Relaxed structures: Pm-3m TbZn(111) on R-3m Bi(0001)

3 cells of TbZn(111) on 4 of Bi(0001), with [11-2] along [1-210]; the film is strained by +4.2% and +4.2% in the plane and −2.2% along its normal. The learned potential PET-MAD placed the film on the substrate, for up to three pairs of terminations. DFT then relaxed up to 6 Å on each side of the interface, with the rest of the substrate held and the rest of the film rigid, and the same atoms of each slab alone.

The interface (24 Bi, 18 Tb and 18 Zn atoms), relaxed in r2SCAN+rVV10:
60
Lattice="9.0474 0 0 -4.5237 7.8353 0 0 0 35.84" pbc="T T F"
Bi -0.006 2.616 6.755
Bi 4.518 2.616 6.755
Bi -2.268 6.534 6.755
Bi 2.256 6.534 6.755
Bi 4.516 0.007 8.356
Bi 9.04 0.007 8.356
Bi 2.254 3.924 8.356
Bi 6.778 3.924 8.356
Bi 2.259 1.305 10.903
Bi 6.783 1.305 10.903
Bi -0.003 5.223 10.903
Bi 4.521 5.223 10.903
Bi 0.002 2.636 12.547
Bi -2.246 6.547 12.523
Bi 2.25 6.517 12.46
Bi 4.494 2.591 12.582
Bi 1.887 4.068 15.023
Bi 4.219 7.336 14.982
Bi 4.706 0.01 15.069
Bi 5.87 4.798 15.22
Bi 2.071 1.208 15.867
Bi -0.907 5.819 17.236
Bi 7.498 1.565 17.372
Bi 3.979 4.082 17.476
Tb 0.843 3.384 18.111
Tb -3.882 6.94 18.082
Tb 4.579 1.019 18.156
Zn 6.583 3.648 19.375
Zn 2.012 6.402 19.448
Zn 2.043 1.182 19.701
Tb 7.912 1.195 20.449
Tb -0.98 6.215 20.395
Tb 3.661 3.889 20.486
Zn 4.921 1.125 21.304
Zn 0.635 3.703 21.292
Zn 5.016 6.548 21.308
Tb 6.541 3.724 22.44
Tb 1.995 6.365 22.39
Tb 2.03 1.146 22.452
Zn 8.106 1.103 23.38
Zn 3.48 3.741 23.393
Zn -0.965 6.415 23.361
Tb 5.044 1.153 24.386
Tb 0.52 3.765 24.386
Tb 5.044 6.376 24.386
Zn 2.033 1.155 25.38
Zn 6.557 3.767 25.38
Zn 2.033 6.379 25.38
Tb 8.062 1.149 26.345
Tb 3.538 3.761 26.345
Tb -0.985 6.373 26.345
Zn 5.051 1.151 27.53
Zn 0.527 3.763 27.53
Zn 5.051 6.375 27.53
Tb 2.034 1.151 28.358
Tb 6.558 3.763 28.358
Tb 2.034 6.375 28.358
Zn 8.066 1.154 29.077
Zn 3.543 3.766 29.077
Zn -0.981 6.377 29.077

The strained slab of Pm-3m TbZn(111) alone (18 Tb and 18 Zn atoms), relaxed in r2SCAN+rVV10:
36
Lattice="9.0474 0 0 -4.5237 7.8353 0 0 0 24" pbc="T T F"
Tb 5.04 1.099 6.732
Tb 0.527 3.719 6.731
Tb 5.045 6.332 6.731
Zn 2.04 1.126 7.511
Zn 6.566 3.736 7.508
Zn 2.043 6.35 7.511
Tb 8.061 1.107 8.595
Tb 3.543 3.715 8.599
Tb -0.986 6.323 8.601
Zn 5.052 1.103 9.617
Zn 0.525 3.71 9.617
Zn 5.045 6.331 9.617
Tb 2.032 1.1 10.546
Tb 6.555 3.714 10.548
Tb 2.031 6.324 10.546
Zn 8.063 1.099 11.546
Zn 3.538 3.711 11.548
Zn -0.984 6.323 11.549
Tb 5.051 1.105 12.584
Tb 0.527 3.717 12.584
Tb 5.051 6.328 12.584
Zn 2.04 1.107 13.578
Zn 6.563 3.719 13.578
Zn 2.04 6.331 13.578
Tb 8.069 1.101 14.543
Tb 3.545 3.713 14.543
Tb -0.979 6.325 14.543
Zn 5.058 1.103 15.728
Zn 0.534 3.715 15.728
Zn 5.058 6.327 15.728
Tb 2.04 1.103 16.556
Tb 6.564 3.715 16.556
Tb 2.04 6.327 16.556
Zn 8.073 1.106 17.275
Zn 3.549 3.718 17.275
Zn -0.975 6.329 17.275

The interface (24 Bi, 18 Tb and 18 Zn atoms), relaxed in r2SCAN+rVV10:
60
Lattice="9.0474 0 0 -4.5237 7.8353 0 0 0 35.84" pbc="T T F"
Bi -0.006 2.616 6.91
Bi 4.518 2.616 6.91
Bi -2.268 6.534 6.91
Bi 2.256 6.534 6.91
Bi 4.516 0.007 8.51
Bi 9.04 0.007 8.51
Bi 2.254 3.924 8.51
Bi 6.778 3.924 8.51
Bi 2.259 1.305 11.057
Bi 6.783 1.305 11.057
Bi -0.003 5.223 11.057
Bi 4.521 5.223 11.057
Bi -0.017 2.613 12.66
Bi 4.525 2.631 12.73
Bi -2.273 6.533 12.684
Bi 2.238 6.543 12.668
Bi -2.145 4.082 15.076
Bi 4.298 5.82 15.43
Bi 1.643 4.158 15.54
Bi 7.524 1.124 15.867
Bi 0.267 7.18 15.932
Bi 1.766 0.85 16.058
Bi -1.26 5.089 17.888
Zn -3.836 6.729 17.953
Zn 2.066 2.822 18.066
Zn 5.971 0.719 18.206
Bi 4.719 3.376 18.191
Tb 2.355 5.778 18.197
Tb -0.597 2.135 18.819
Tb 3.235 0.121 18.976
Zn 0.32 4.944 20.227
Zn -4.136 7.596 20.27
Zn 5.417 2.062 20.384
Tb -2.809 4.989 20.829
Tb 2.27 2.723 21.053
Tb 2.043 7.452 21.187
Zn -1.098 2.489 21.853
Zn -1.012 7.654 22.025
Zn 3.609 5.2 22.209
Tb 0.373 4.99 23.087
Tb -3.943 7.771 23.086
Tb 5.066 2.339 23.168
Zn 2.02 2.414 24.092
Zn -2.503 5.026 24.092
Zn 2.02 7.637 24.092
Tb -1 2.411 25.119
Tb 3.524 5.023 25.119
Tb -1 7.635 25.119
Zn 5.037 2.414 26.065
Zn 0.513 5.026 26.065
Zn -4.01 7.638 26.065
Tb 2.026 2.413 27.106
Tb -2.498 5.025 27.106
Tb 2.026 7.636 27.106
Zn -0.989 2.415 28.18
Zn 3.535 5.027 28.18
Zn -0.989 7.639 28.18
Tb 5.042 2.414 28.936
Tb 0.518 5.025 28.936
Tb -4.006 7.637 28.936

The strained slab of Pm-3m TbZn(111) alone (18 Tb and 18 Zn atoms), relaxed in r2SCAN+rVV10:
36
Lattice="9.0474 0 0 -4.5237 7.8353 0 0 0 24" pbc="T T F"
Zn 1.995 2.475 6.724
Zn -2.529 5.087 6.724
Zn 1.995 7.698 6.724
Tb -1.029 2.459 7.474
Tb 3.494 5.071 7.474
Tb -1.029 7.683 7.474
Zn 5.01 2.474 8.25
Zn 0.487 5.085 8.25
Zn -4.037 7.697 8.25
Tb 1.987 2.46 9.472
Tb -2.536 5.072 9.472
Tb 1.987 7.684 9.472
Zn -1.029 2.458 10.43
Zn 3.495 5.069 10.43
Zn -1.029 7.681 10.43
Tb 5.007 2.467 11.405
Tb 0.484 5.079 11.405
Tb -4.04 7.69 11.405
Zn 1.997 2.473 12.428
Zn -2.527 5.085 12.428
Zn 1.997 7.697 12.428
Tb -1.023 2.471 13.455
Tb 3.501 5.082 13.455
Tb -1.023 7.694 13.455
Zn 5.014 2.474 14.401
Zn 0.49 5.085 14.401
Zn -4.034 7.697 14.401
Tb 2.003 2.472 15.442
Tb -2.521 5.084 15.442
Tb 2.003 7.696 15.442
Zn -1.012 2.474 16.516
Zn 3.512 5.086 16.516
Zn -1.012 7.698 16.516
Tb 5.019 2.473 17.271
Tb 0.495 5.085 17.271
Tb -4.029 7.696 17.271
